Relaxed structures from a DFT study of these cases:
- the reaction HfCp(NMe2)3 → Hf(C5H5)(NMe2)2* + NMe2* (HfCp(NMe2)3 = (cyclopentadienyl)tris(dimethylamido)hafnium) on bare Mo(110)
- the reaction HfCp(NMe2)3 → Hf(NMe2)3* + C5H5* (HfCp(NMe2)3 = (cyclopentadienyl)tris(dimethylamido)hafnium) on bare Mo(110)
- (cyclopentadienyl)tris(dimethylamido)hafnium adsorbed on bare Mo(110)
- the reaction HfCp(NMe2)3 → C11H22HfN3* + H* (by C-H scission; HfCp(NMe2)3 = (cyclopentadienyl)tris(dimethylamido)hafnium) on bare Mo(110)

They can include metastable forms and reference structures, such as a clean host or a free molecule. Learned potentials proposed many of the starting structures, and made any amorphous part.

A slab (C11H23HfMo64N3), relaxed in r2SCAN+rVV10 with the first 32 atoms held:
102
Lattice="10.8912 0 0 -3.6304 10.2683 0 0 0 27.5" pbc="T T F"
Mo 0.908 1.284 6
Mo 3.63 1.284 6
Mo 6.353 1.284 6
Mo 9.076 1.284 6
Mo 0 3.851 6
Mo 2.723 3.851 6
Mo 5.446 3.851 6
Mo 8.168 3.851 6
Mo -0.908 6.418 6
Mo 1.815 6.418 6
Mo 4.538 6.418 6
Mo 7.261 6.418 6
Mo -1.815 8.985 6
Mo 0.908 8.985 6
Mo 3.63 8.985 6
Mo 6.353 8.985 6
Mo 0 0 8.223
Mo 2.723 0 8.223
Mo 5.446 0 8.223
Mo 8.168 0 8.223
Mo -0.908 2.567 8.223
Mo 1.815 2.567 8.223
Mo 4.538 2.567 8.223
Mo 7.261 2.567 8.223
Mo -1.815 5.134 8.223
Mo 0.908 5.134 8.223
Mo 3.63 5.134 8.223
Mo 6.353 5.134 8.223
Mo -2.723 7.701 8.223
Mo 0 7.701 8.223
Mo 2.723 7.701 8.223
Mo 5.446 7.701 8.223
Mo 3.633 1.279 10.439
Mo 7.266 6.415 10.438
Mo -1.818 8.987 10.441
Mo 6.354 8.984 10.45
Mo 0.908 1.283 10.451
Mo 6.351 1.288 10.453
Mo 9.08 1.281 10.456
Mo 0.002 3.854 10.45
Mo 2.705 3.866 10.466
Mo 5.422 3.866 10.463
Mo 8.164 3.853 10.452
Mo -0.883 6.406 10.466
Mo 1.843 6.399 10.453
Mo 4.517 6.429 10.465
Mo 0.926 8.966 10.465
Mo 3.628 8.982 10.451
Mo 1.801 2.542 12.548
Mo 0.01 7.694 12.535
Mo 5.466 7.722 12.547
Mo 5.426 0.004 12.565
Mo 8.164 0.012 12.574
Mo 4.546 2.542 12.566
Mo 7.28 2.553 12.577
Mo 9.971 2.567 12.574
Mo 6.38 5.134 12.566
Mo 9.067 5.151 12.565
Mo -2.723 7.731 12.567
Mo -3.613 10.256 12.589
Mo -0.936 10.258 12.567
Mo 0.933 5.103 12.799
Mo 3.58 5.171 12.772
Mo 2.761 7.688 12.799
H 4.939 2.769 14.684
H 6.301 4.697 14.682
N 4.176 4.752 14.916
H -1.642 5.407 14.87
H 1.608 10.01 14.872
N 0.462 5.071 15.044
N 2.631 8.142 15.044
H 3.175 2.885 15.084
H -0.631 3.254 15.053
H 5.601 6.321 15.08
H 3.976 9.781 15.052
H -0.679 6.869 15.163
H 0.554 8.613 15.164
H 1.102 3.058 15.349
C 4.152 3.335 15.261
C 5.505 5.251 15.258
C -0.748 5.808 15.406
Hf 2.428 5.985 15.45
H 4.742 8.215 15.351
C 1.53 9.034 15.408
C 0.248 3.707 15.547
C 3.844 8.802 15.548
H 4.443 3.145 16.304
H 5.782 5.041 16.301
H -0.994 5.695 16.471
H 1.555 9.303 16.473
H 0.04 3.711 16.626
H 3.768 8.998 16.626
H 1.924 3.692 17.745
H 4.432 4.583 17.707
C 2.224 4.728 17.737
C 3.549 5.198 17.716
C 3.53 6.603 17.742
C 1.372 5.857 17.828
C 2.175 7.011 17.829
H 4.398 7.242 17.753
H 0.3 5.838 17.926
H 1.821 8.023 17.93

A slab (C11H23HfMo64N3), relaxed in r2SCAN+rVV10 with the first 32 atoms held:
102
Lattice="10.8912 0 0 -3.6304 10.2683 0 0 0 27.5" pbc="T T F"
Mo 0.908 1.284 6
Mo 3.63 1.284 6
Mo 6.353 1.284 6
Mo 9.076 1.284 6
Mo 0 3.851 6
Mo 2.723 3.851 6
Mo 5.446 3.851 6
Mo 8.168 3.851 6
Mo -0.908 6.418 6
Mo 1.815 6.418 6
Mo 4.538 6.418 6
Mo 7.261 6.418 6
Mo -1.815 8.985 6
Mo 0.908 8.985 6
Mo 3.63 8.985 6
Mo 6.353 8.985 6
Mo 0 0 8.223
Mo 2.723 0 8.223
Mo 5.446 0 8.223
Mo 8.168 0 8.223
Mo -0.908 2.567 8.223
Mo 1.815 2.567 8.223
Mo 4.538 2.567 8.223
Mo 7.261 2.567 8.223
Mo -1.815 5.134 8.223
Mo 0.908 5.134 8.223
Mo 3.63 5.134 8.223
Mo 6.353 5.134 8.223
Mo -2.723 7.701 8.223
Mo 0 7.701 8.223
Mo 2.723 7.701 8.223
Mo 5.446 7.701 8.223
Mo 0.884 1.275 10.422
Mo 0.003 3.843 10.449
Mo -0.903 6.416 10.438
Mo 7.253 6.419 10.45
Mo 0.912 8.983 10.446
Mo 3.64 8.975 10.446
Mo 3.615 1.288 10.453
Mo 6.338 1.294 10.451
Mo 9.052 1.305 10.465
Mo 2.745 3.848 10.462
Mo 5.445 3.835 10.487
Mo 8.152 3.864 10.463
Mo 1.83 6.407 10.458
Mo 4.558 6.407 10.465
Mo -1.807 8.984 10.451
Mo 6.346 8.993 10.451
Mo -2.699 7.743 12.533
Mo 0.013 0.006 12.564
Mo -0.886 2.558 12.598
Mo 1.805 2.588 12.59
Mo -1.768 5.156 12.555
Mo 0.859 5.196 12.561
Mo 0.028 7.707 12.595
Mo 2.707 7.673 12.561
Mo 5.413 7.732 12.605
Mo 4.538 10.24 12.565
Mo -0.906 10.254 12.561
Mo 1.791 10.255 12.552
Mo 4.59 2.504 12.732
Mo 7.247 2.581 12.733
Mo 3.645 5.089 12.725
Mo 6.4 5.2 12.703
C 3.038 3.18 14.398
H 1.911 2.811 14.495
H 8.112 0.114 14.736
H 9.758 1.902 14.748
H 5.967 7.873 14.688
H 2.517 5.364 14.802
N 7.655 2.205 14.939
H 8.159 7.191 14.901
C 3.207 4.53 15.009
H 8.624 5.479 15.034
N 6.519 5.827 14.956
H 6.387 0.511 15.097
H 4.609 6.737 15.115
H 3.871 1.252 15.213
C 3.93 2.333 15.243
H 9.256 3.582 15.172
C 7.419 0.809 15.287
C 9.026 2.53 15.327
Hf 6.091 3.735 15.31
C 7.875 6.216 15.348
C 5.659 6.96 15.277
H 7.661 0.587 16.337
C 3.784 4.379 16.299
H 5.8 7.31 16.311
H 9.235 2.288 16.377
H 7.966 6.33 16.437
C 4.163 3.038 16.477
H 3.855 5.16 17.042
N 6.891 3.883 17.257
H 4.518 2.593 17.397
H 6.13 5.836 17.537
H 7.597 1.921 17.579
C 7.317 2.813 18.129
C 6.482 4.981 18.11
H 8.177 3.111 18.749
H 7.311 5.324 18.75
H 6.516 2.521 18.834
H 5.664 4.684 18.793

A slab (C11H23HfMo64N3), relaxed in r2SCAN+rVV10 with the first 32 atoms held:
102
Lattice="10.8912 0 0 -3.6304 10.2683 0 0 0 27.5" pbc="T T F"
Mo 0.908 1.284 6
Mo 3.63 1.284 6
Mo 6.353 1.284 6
Mo 9.076 1.284 6
Mo 0 3.851 6
Mo 2.723 3.851 6
Mo 5.446 3.851 6
Mo 8.168 3.851 6
Mo -0.908 6.418 6
Mo 1.815 6.418 6
Mo 4.538 6.418 6
Mo 7.261 6.418 6
Mo -1.815 8.985 6
Mo 0.908 8.985 6
Mo 3.63 8.985 6
Mo 6.353 8.985 6
Mo 0 0 8.223
Mo 2.723 0 8.223
Mo 5.446 0 8.223
Mo 8.168 0 8.223
Mo -0.908 2.567 8.223
Mo 1.815 2.567 8.223
Mo 4.538 2.567 8.223
Mo 7.261 2.567 8.223
Mo -1.815 5.134 8.223
Mo 0.908 5.134 8.223
Mo 3.63 5.134 8.223
Mo 6.353 5.134 8.223
Mo -2.723 7.701 8.223
Mo 0 7.701 8.223
Mo 2.723 7.701 8.223
Mo 5.446 7.701 8.223
Mo 0.911 1.283 10.446
Mo 2.72 3.845 10.45
Mo 5.451 3.842 10.45
Mo -0.005 3.865 10.437
Mo 4.53 6.394 10.427
Mo 3.636 8.977 10.446
Mo 3.65 1.283 10.451
Mo 6.386 1.26 10.474
Mo 9.105 1.269 10.458
Mo 8.162 3.847 10.457
Mo -0.937 6.442 10.469
Mo 1.81 6.422 10.45
Mo 7.255 6.427 10.463
Mo -1.834 9.012 10.451
Mo 0.9 8.986 10.455
Mo 6.356 8.982 10.454
Mo 1.851 2.599 12.518
Mo 7.258 2.548 12.579
Mo -0.911 2.619 12.563
Mo 4.536 2.566 12.581
Mo -1.772 5.113 12.556
Mo 3.632 5.147 12.567
Mo 6.348 5.149 12.595
Mo 0.903 5.156 12.578
Mo -0.038 7.691 12.565
Mo 2.725 7.677 12.579
Mo 5.379 7.722 12.578
Mo -0.864 10.251 12.603
Mo 1.781 10.257 12.577
Mo 0.045 0.039 12.725
Mo 8.056 7.692 12.781
Mo 4.584 10.205 12.761
H 7.267 5.136 14.582
H 5.73 6.148 14.693
H 2.486 0.785 14.849
H 6.807 1.855 14.845
H -0.75 2.299 14.777
H 2.072 9.98 14.832
N 0.383 0.491 14.945
H 1.017 2.515 14.921
N 7.561 7.228 14.947
N 4.197 10.258 14.936
H 3.049 8.472 15.01
C 6.756 6.013 15.083
C 0.162 1.9 15.251
H -1.652 5.986 15.299
Hf 6.237 9.159 15.318
H -1.653 9.417 15.349
C 2.984 9.527 15.296
C 1.736 0.202 15.435
C 7.615 1.356 15.431
H 8.509 1.966 15.376
H -1.313 7.687 15.499
C -2.078 6.932 15.67
H 6.646 5.668 16.119
H 0.045 2.085 16.33
H 2.779 9.574 16.378
H 1.862 0.52 16.48
H 7.252 1.372 16.468
H -2.236 6.823 16.751
H 4.253 7.627 17.362
C 5.118 8.266 17.463
H 7.872 0.034 17.632
H 6.792 6.822 17.589
C 6.458 7.844 17.583
C 5.114 9.676 17.599
C 7.279 8.975 17.725
C 6.44 10.115 17.738
H -2.539 8.968 17.833
H 10.387 0.868 17.882

A slab (C11H23HfMo64N3), relaxed in r2SCAN+rVV10 with the first 32 atoms held:
102
Lattice="10.8912 0 0 -3.6304 10.2683 0 0 0 27.5" pbc="T T F"
Mo 0.908 1.284 6
Mo 3.63 1.284 6
Mo 6.353 1.284 6
Mo 9.076 1.284 6
Mo 0 3.851 6
Mo 2.723 3.851 6
Mo 5.446 3.851 6
Mo 8.168 3.851 6
Mo -0.908 6.418 6
Mo 1.815 6.418 6
Mo 4.538 6.418 6
Mo 7.261 6.418 6
Mo -1.815 8.985 6
Mo 0.908 8.985 6
Mo 3.63 8.985 6
Mo 6.353 8.985 6
Mo 0 0 8.223
Mo 2.723 0 8.223
Mo 5.446 0 8.223
Mo 8.168 0 8.223
Mo -0.908 2.567 8.223
Mo 1.815 2.567 8.223
Mo 4.538 2.567 8.223
Mo 7.261 2.567 8.223
Mo -1.815 5.134 8.223
Mo 0.908 5.134 8.223
Mo 3.63 5.134 8.223
Mo 6.353 5.134 8.223
Mo -2.723 7.701 8.223
Mo 0 7.701 8.223
Mo 2.723 7.701 8.223
Mo 5.446 7.701 8.223
Mo 3.625 1.281 10.448
Mo 9.073 1.284 10.446
Mo -0.009 3.852 10.441
Mo 3.632 8.985 10.439
Mo 6.351 8.987 10.447
Mo 0.903 1.286 10.453
Mo 6.342 1.294 10.46
Mo 2.739 3.843 10.46
Mo 5.415 3.86 10.458
Mo 8.146 3.861 10.468
Mo -0.902 6.414 10.451
Mo 1.839 6.401 10.463
Mo 4.553 6.406 10.472
Mo 7.261 6.411 10.452
Mo -1.815 8.991 10.453
Mo 0.913 8.975 10.453
Mo 1.825 10.245 12.54
Mo 8.185 0.004 12.579
Mo 10.874 0.024 12.584
Mo 1.799 2.539 12.561
Mo 9.973 2.537 12.572
Mo 7.25 2.566 12.556
Mo -1.793 5.109 12.586
Mo 0.88 5.118 12.562
Mo -2.701 7.716 12.556
Mo -0.017 7.718 12.572
Mo 2.708 7.709 12.597
Mo 5.442 7.746 12.555
Mo -0.906 10.263 12.579
Mo 4.472 2.601 12.743
Mo 6.362 5.176 12.74
Mo 3.665 5.105 12.774
H 4.487 1.295 14.356
H 2.132 7.362 14.602
H 0.93 5.362 14.712
H -1.87 5.427 14.782
H 7.804 7.364 14.826
N 3.059 5.463 14.94
H 1.764 3.788 15.046
N 6.896 5.442 15.003
H 6.023 7.393 15.024
H 7.041 1.924 15.07
H 3.893 7.416 15.099
C 4.813 2.006 15.179
H 8.277 3.836 15.188
C 2.949 6.89 15.232
C 1.775 4.856 15.262
C 6.938 6.872 15.324
C 8.208 4.906 15.358
Hf 4.997 4.466 15.481
C 6.149 2.187 15.634
H 2.589 7.099 16.244
H 2.872 2.251 16.256
C 3.949 2.332 16.273
H 1.483 5.005 16.313
H 8.474 5.126 16.403
H 7.078 7.053 16.396
C 6.107 2.681 16.95
N 4.873 5.619 17.258
C 4.747 2.745 17.35
H 2.78 5.616 17.547
H 6.96 2.944 17.559
H 6.948 5.435 17.635
C 6.015 5.659 18.15
C 3.702 5.822 18.082
H 4.39 3.083 18.312
H 3.646 6.851 18.473
H 6.123 6.648 18.622
H 5.918 4.929 18.974
H 3.71 5.158 18.966

A slab (C11H23HfMo64N3), relaxed in r2SCAN+rVV10 with the first 32 atoms held:
102
Lattice="10.8912 0 0 -3.6304 10.2683 0 0 0 27.5" pbc="T T F"
Mo 0.908 1.284 6
Mo 3.63 1.284 6
Mo 6.353 1.284 6
Mo 9.076 1.284 6
Mo 0 3.851 6
Mo 2.723 3.851 6
Mo 5.446 3.851 6
Mo 8.168 3.851 6
Mo -0.908 6.418 6
Mo 1.815 6.418 6
Mo 4.538 6.418 6
Mo 7.261 6.418 6
Mo -1.815 8.985 6
Mo 0.908 8.985 6
Mo 3.63 8.985 6
Mo 6.353 8.985 6
Mo 0 0 8.223
Mo 2.723 0 8.223
Mo 5.446 0 8.223
Mo 8.168 0 8.223
Mo -0.908 2.567 8.223
Mo 1.815 2.567 8.223
Mo 4.538 2.567 8.223
Mo 7.261 2.567 8.223
Mo -1.815 5.134 8.223
Mo 0.908 5.134 8.223
Mo 3.63 5.134 8.223
Mo 6.353 5.134 8.223
Mo -2.723 7.701 8.223
Mo 0 7.701 8.223
Mo 2.723 7.701 8.223
Mo 5.446 7.701 8.223
Mo 0.891 1.303 10.444
Mo 6.352 1.29 10.45
Mo 8.185 3.827 10.449
Mo 5.445 3.855 10.449
Mo 1.822 6.415 10.442
Mo 7.253 6.418 10.434
Mo 0.913 8.978 10.442
Mo 3.636 1.295 10.452
Mo 9.104 1.262 10.465
Mo 0.007 3.849 10.477
Mo 2.733 3.862 10.464
Mo -0.899 6.416 10.451
Mo 4.53 6.426 10.458
Mo -1.837 8.998 10.458
Mo 3.63 8.988 10.451
Mo 6.357 8.985 10.46
Mo 7.25 2.561 12.531
Mo 8.998 5.167 12.549
Mo 0.008 7.715 12.545
Mo 5.434 7.685 12.543
Mo -0.946 10.238 12.536
Mo 8.149 0.01 12.586
Mo 1.884 2.599 12.643
Mo 6.351 5.118 12.566
Mo 3.604 5.162 12.575
Mo 2.7 7.7 12.596
Mo 8.163 7.674 12.609
Mo 1.833 10.212 12.554
Mo 0.014 0.02 12.744
Mo 4.502 2.507 12.694
Mo 0.889 5.108 12.746
Mo -0.805 2.56 12.769
H 5.27 1.722 14.362
C -0.886 4.413 14.405
H 9.047 5.059 14.515
N 3.261 2.622 14.701
H 2.956 4.728 14.79
H 7.477 7.869 14.759
N 7.243 9.983 14.998
H 4.015 0.665 15.145
C 4.336 1.707 15.072
H 8.807 2.669 15.123
C -1.074 3.07 15.054
C 0.268 5.017 15.099
H 0.479 6.085 15.085
H 5.345 9.028 15.084
H 8.92 0.531 15.157
Hf 1.137 1.583 15.172
H 4.635 4.191 15.161
H -1.916 8.777 15.216
C 3.573 3.953 15.28
C -2.995 8.723 15.36
C 5.856 9.922 15.481
H 4.828 2.008 15.999
C 0.578 4.218 16.217
C -0.247 3.08 16.255
H 3.323 4.014 16.345
H 7.689 8.435 16.398
H 5.798 9.86 16.579
H 1.279 4.489 16.995
N 1.9 1.066 17.066
H -0.441 2.497 17.15
H 3.525 2.394 17.343
H -3.436 10.149 17.482
C 2.948 1.649 17.879
C 1.078 0.281 17.971
H 3.65 0.887 18.254
H -1.995 9.702 18.4
H 0.732 0.892 18.822
H 2.525 2.148 18.766

A slab (C11H23HfMo64N3), relaxed in r2SCAN+rVV10 with the first 32 atoms held:
102
Lattice="10.8912 0 0 -3.6304 10.2683 0 0 0 27.5" pbc="T T F"
Mo 0.908 1.284 6
Mo 3.63 1.284 6
Mo 6.353 1.284 6
Mo 9.076 1.284 6
Mo 0 3.851 6
Mo 2.723 3.851 6
Mo 5.446 3.851 6
Mo 8.168 3.851 6
Mo -0.908 6.418 6
Mo 1.815 6.418 6
Mo 4.538 6.418 6
Mo 7.261 6.418 6
Mo -1.815 8.985 6
Mo 0.908 8.985 6
Mo 3.63 8.985 6
Mo 6.353 8.985 6
Mo 0 0 8.223
Mo 2.723 0 8.223
Mo 5.446 0 8.223
Mo 8.168 0 8.223
Mo -0.908 2.567 8.223
Mo 1.815 2.567 8.223
Mo 4.538 2.567 8.223
Mo 7.261 2.567 8.223
Mo -1.815 5.134 8.223
Mo 0.908 5.134 8.223
Mo 3.63 5.134 8.223
Mo 6.353 5.134 8.223
Mo -2.723 7.701 8.223
Mo 0 7.701 8.223
Mo 2.723 7.701 8.223
Mo 5.446 7.701 8.223
Mo 0.902 1.281 10.447
Mo 6.351 1.284 10.446
Mo 8.16 3.852 10.441
Mo 0.909 8.985 10.438
Mo 3.628 8.987 10.448
Mo 3.62 1.294 10.461
Mo 9.072 1.286 10.453
Mo 0.016 3.844 10.46
Mo 2.692 3.86 10.459
Mo 5.423 3.861 10.468
Mo -0.883 6.401 10.463
Mo 1.83 6.406 10.472
Mo 4.538 6.411 10.452
Mo 7.266 6.414 10.451
Mo -1.81 8.975 10.453
Mo 6.353 8.991 10.453
Mo -0.898 10.245 12.54
Mo 5.462 0.006 12.579
Mo 8.151 0.024 12.585
Mo 7.25 2.537 12.572
Mo 9.968 2.539 12.561
Mo 4.529 2.566 12.557
Mo 6.375 5.11 12.585
Mo 9.049 5.118 12.562
Mo -0.014 7.709 12.597
Mo 2.719 7.747 12.554
Mo 5.467 7.716 12.556
Mo 8.151 7.719 12.572
Mo -3.629 10.263 12.579
Mo 1.75 2.601 12.742
Mo 3.638 5.177 12.741
Mo 0.942 5.104 12.773
H 1.768 1.296 14.359
H -0.594 7.362 14.6
H -1.794 5.363 14.712
H 6.299 5.423 14.785
H 5.084 7.363 14.826
N 0.335 5.465 14.94
H -0.96 3.79 15.047
N 4.174 5.442 15.005
H 3.303 7.393 15.025
H 4.318 1.926 15.08
H 1.169 7.418 15.094
C 2.091 2.007 15.183
H 5.552 3.834 15.191
C 0.225 6.892 15.229
C -0.949 4.858 15.263
C 4.218 6.872 15.325
C 5.485 4.905 15.36
Hf 2.273 4.468 15.482
C 3.425 2.188 15.641
H -0.134 7.103 16.242
H 0.146 2.253 16.253
C 1.223 2.334 16.273
H -1.241 5.007 16.314
H 5.751 5.124 16.406
H 4.358 7.053 16.397
C 3.379 2.684 16.957
N 2.151 5.623 17.257
C 2.017 2.749 17.352
H 0.057 5.622 17.546
H 4.229 2.95 17.567
H 4.225 5.436 17.637
C 3.292 5.664 18.149
C 0.979 5.831 18.08
H 1.657 3.09 18.312
H 0.923 6.862 18.466
H 3.402 6.654 18.619
H 3.192 4.936 18.975
H 0.987 5.171 18.966

A slab (C11H23HfMo64N3), relaxed in r2SCAN+rVV10 with the first 32 atoms held:
102
Lattice="10.8912 0 0 -3.6304 10.2683 0 0 0 27.5" pbc="T T F"
Mo 0.908 1.284 6
Mo 3.63 1.284 6
Mo 6.353 1.284 6
Mo 9.076 1.284 6
Mo 0 3.851 6
Mo 2.723 3.851 6
Mo 5.446 3.851 6
Mo 8.168 3.851 6
Mo -0.908 6.418 6
Mo 1.815 6.418 6
Mo 4.538 6.418 6
Mo 7.261 6.418 6
Mo -1.815 8.985 6
Mo 0.908 8.985 6
Mo 3.63 8.985 6
Mo 6.353 8.985 6
Mo 0 0 8.223
Mo 2.723 0 8.223
Mo 5.446 0 8.223
Mo 8.168 0 8.223
Mo -0.908 2.567 8.223
Mo 1.815 2.567 8.223
Mo 4.538 2.567 8.223
Mo 7.261 2.567 8.223
Mo -1.815 5.134 8.223
Mo 0.908 5.134 8.223
Mo 3.63 5.134 8.223
Mo 6.353 5.134 8.223
Mo -2.723 7.701 8.223
Mo 0 7.701 8.223
Mo 2.723 7.701 8.223
Mo 5.446 7.701 8.223
Mo 9.072 1.272 10.442
Mo -0.019 3.853 10.434
Mo 1.837 6.406 10.445
Mo 3.627 8.986 10.447
Mo 6.356 8.983 10.439
Mo 0.91 1.286 10.453
Mo 3.63 1.276 10.45
Mo 6.348 1.288 10.453
Mo 2.717 3.852 10.456
Mo 5.416 3.863 10.464
Mo 8.159 3.858 10.46
Mo -0.895 6.418 10.457
Mo 4.528 6.421 10.457
Mo 7.275 6.403 10.465
Mo -1.814 8.988 10.454
Mo 0.929 8.971 10.462
Mo 8.192 0.009 12.549
Mo 0 0.007 12.588
Mo 5.405 0.004 12.579
Mo 4.543 2.541 12.578
Mo 7.266 2.542 12.558
Mo -0.892 2.573 12.568
Mo 1.787 2.57 12.575
Mo 0.873 5.117 12.61
Mo 0.015 7.647 12.587
Mo -2.715 7.738 12.562
Mo 5.461 7.715 12.553
Mo -0.921 10.255 12.566
Mo 3.641 5.118 12.735
Mo 9.051 5.081 12.694
Mo 6.398 5.187 12.662
Mo 2.751 7.717 12.73
N 7.727 5.132 14.468
H 7.706 3.01 14.773
H 7.62 7.243 14.791
H 2.913 2.723 14.935
H 4.711 2.794 14.884
N 3.705 4.677 14.946
H 1.792 10.107 14.943
N 2.64 8.145 14.973
Hf 2.04 6.019 15.102
H 0.612 8.778 15.104
H 5.491 5.785 15.21
H 4.767 8.119 15.157
H 4.035 9.724 15.214
C 3.788 3.273 15.298
C 7.652 3.954 15.341
C 7.839 6.312 15.34
C 1.614 9.099 15.393
C 3.898 8.673 15.519
H -0.755 4.843 15.672
C 4.605 5.483 15.768
H -2.061 6.394 15.782
H 6.722 3.948 15.922
H 8.485 3.907 16.054
H 4.121 6.425 16.091
H 7.116 6.28 16.167
C 0.04 5.173 16.316
H 3.847 3.121 16.386
H 1.64 9.263 16.483
H 1.216 3.31 16.555
H -0.372 7.348 16.61
H 3.893 8.648 16.622
H 4.879 4.97 16.694
C 1.099 4.362 16.772
C 0.26 6.492 16.788
C 1.98 5.173 17.52
C 1.469 6.492 17.524
H 2.887 4.847 18.006
H 1.913 7.343 18.02

A slab (C11H23HfMo64N3), relaxed in r2SCAN+rVV10 with the first 32 atoms held:
102
Lattice="10.8912 0 0 -3.6304 10.2683 0 0 0 27.5" pbc="T T F"
Mo 0.908 1.284 6
Mo 3.63 1.284 6
Mo 6.353 1.284 6
Mo 9.076 1.284 6
Mo 0 3.851 6
Mo 2.723 3.851 6
Mo 5.446 3.851 6
Mo 8.168 3.851 6
Mo -0.908 6.418 6
Mo 1.815 6.418 6
Mo 4.538 6.418 6
Mo 7.261 6.418 6
Mo -1.815 8.985 6
Mo 0.908 8.985 6
Mo 3.63 8.985 6
Mo 6.353 8.985 6
Mo 0 0 8.223
Mo 2.723 0 8.223
Mo 5.446 0 8.223
Mo 8.168 0 8.223
Mo -0.908 2.567 8.223
Mo 1.815 2.567 8.223
Mo 4.538 2.567 8.223
Mo 7.261 2.567 8.223
Mo -1.815 5.134 8.223
Mo 0.908 5.134 8.223
Mo 3.63 5.134 8.223
Mo 6.353 5.134 8.223
Mo -2.723 7.701 8.223
Mo 0 7.701 8.223
Mo 2.723 7.701 8.223
Mo 5.446 7.701 8.223
Mo 3.626 1.288 10.442
Mo 6.339 1.285 10.444
Mo 8.166 3.846 10.441
Mo 1.835 6.413 10.436
Mo 7.262 6.419 10.441
Mo -1.816 8.987 10.442
Mo 6.355 8.986 10.449
Mo 0.911 1.278 10.453
Mo 9.085 1.278 10.463
Mo 0.007 3.85 10.457
Mo 2.698 3.866 10.465
Mo 5.422 3.855 10.455
Mo -0.885 6.404 10.463
Mo 4.525 6.431 10.476
Mo 0.918 8.97 10.46
Mo 3.642 8.983 10.461
Mo 5.415 0.031 12.542
Mo 0.002 7.686 12.542
Mo 2.695 0.004 12.576
Mo 1.806 2.529 12.565
Mo 9.985 2.545 12.576
Mo 4.567 2.576 12.591
Mo 7.25 2.593 12.581
Mo 6.385 5.182 12.58
Mo 9.038 5.16 12.58
Mo -2.701 7.721 12.566
Mo 5.451 7.655 12.642
Mo 4.558 10.239 12.571
Mo 7.257 10.243 12.594
Mo 3.545 5.162 12.711
Mo 0.946 5.134 12.792
Mo 2.71 7.759 12.761
H 8.689 3.438 13.681
C 5.449 5.833 14.518
H 5.268 3.204 14.641
N 4.224 5.05 14.783
H 3.734 10.092 14.83
H 5.349 6.872 14.893
H 1.301 10.024 14.915
H -1.498 5.166 15.029
N 2.587 8.313 15.003
H -0.229 3.088 15.102
N 0.63 5.031 15.055
H 6.307 5.415 15.079
H 1.539 3.109 15.165
H 0.472 8.498 15.216
C 4.534 3.73 15.31
H -0.665 6.695 15.32
H 4.681 8.659 15.306
H 3.636 3.12 15.398
Hf 2.485 6.154 15.419
C 1.392 9.045 15.436
C 3.717 9.152 15.423
C 0.637 3.631 15.508
C -0.624 5.626 15.529
H 5.042 3.775 16.283
H 1.435 9.273 16.51
H 3.608 9.477 16.466
H 0.59 3.552 16.602
H -0.77 5.461 16.605
H 4.929 5.622 17.432
H 2.938 3.801 17.573
C 2.831 4.873 17.622
C 3.877 5.828 17.56
C 3.309 7.103 17.705
H 3.859 8.027 17.736
C 1.626 5.574 17.826
C 1.908 6.952 17.853
H 0.654 5.131 17.963
H 1.188 7.739 18.019

A slab (C11H23HfMo64N3), relaxed in r2SCAN+rVV10 with the first 32 atoms held:
102
Lattice="10.8912 0 0 -3.6304 10.2683 0 0 0 27.5" pbc="T T F"
Mo 0.908 1.284 6
Mo 3.63 1.284 6
Mo 6.353 1.284 6
Mo 9.076 1.284 6
Mo 0 3.851 6
Mo 2.723 3.851 6
Mo 5.446 3.851 6
Mo 8.168 3.851 6
Mo -0.908 6.418 6
Mo 1.815 6.418 6
Mo 4.538 6.418 6
Mo 7.261 6.418 6
Mo -1.815 8.985 6
Mo 0.908 8.985 6
Mo 3.63 8.985 6
Mo 6.353 8.985 6
Mo 0 0 8.223
Mo 2.723 0 8.223
Mo 5.446 0 8.223
Mo 8.168 0 8.223
Mo -0.908 2.567 8.223
Mo 1.815 2.567 8.223
Mo 4.538 2.567 8.223
Mo 7.261 2.567 8.223
Mo -1.815 5.134 8.223
Mo 0.908 5.134 8.223
Mo 3.63 5.134 8.223
Mo 6.353 5.134 8.223
Mo -2.723 7.701 8.223
Mo 0 7.701 8.223
Mo 2.723 7.701 8.223
Mo 5.446 7.701 8.223
Mo 0.001 3.85 10.383
Mo 2.73 3.856 10.444
Mo -0.91 6.419 10.431
Mo 7.277 6.411 10.443
Mo 3.627 9.007 10.44
Mo 6.334 8.956 10.417
Mo 0.903 1.312 10.457
Mo 3.625 1.293 10.464
Mo 6.343 1.284 10.461
Mo 9.079 1.271 10.488
Mo 8.172 3.836 10.46
Mo 5.426 3.863 10.473
Mo 1.821 6.44 10.456
Mo 4.539 6.409 10.453
Mo -1.789 8.981 10.469
Mo 0.897 8.996 10.452
Mo 0.867 5.133 12.52
Mo 2.752 7.739 12.527
Mo 5.441 7.654 12.535
Mo 2.736 0.02 12.605
Mo 5.437 0.025 12.591
Mo 8.171 0.02 12.611
Mo 1.739 2.528 12.64
Mo 4.534 2.583 12.591
Mo 7.225 2.599 12.616
Mo -1.806 5.146 12.611
Mo 6.391 5.127 12.582
Mo -2.697 7.68 12.575
Mo 7.246 10.127 12.629
Mo -0.913 2.663 12.701
Mo 3.624 5.141 12.767
Mo 0.046 7.755 12.817
C 1.099 0.754 14.539
C 9.683 0.378 14.615
C 0.424 2.111 14.597
C 9.859 1.846 14.721
C 7.341 10.001 14.79
H 2.096 0.626 14.977
N 3.642 5.276 15.041
Hf 1.572 6.031 14.962
H 5.142 10.172 15.001
N 0.4 7.88 15.055
H 0.825 2.898 15.233
H 4.583 7.162 15.235
H 2.178 9.033 15.153
H 7.505 9.066 15.309
H 9.256 2.404 15.428
H 2.969 3.291 15.368
H 4.73 3.489 15.416
H 5.681 5.776 15.407
H -1.481 6.992 15.457
H 0.7 9.954 15.459
C 4.667 6.144 15.633
C 1.188 8.979 15.623
C 3.77 3.958 15.688
H -1.242 4.499 15.816
C -0.84 7.789 15.839
H -1.389 8.736 15.783
N 0.627 5.102 16.518
H 4.566 6.182 16.73
H 1.319 8.848 16.71
H 3.74 4.048 16.783
C -0.688 4.563 16.757
H -0.621 7.587 16.897
H -0.644 3.557 17.202
H -1.264 5.199 17.447
H 2.335 5.76 17.574
C 1.37 5.26 17.753
H 1.597 4.296 18.234
H 0.822 5.876 18.483
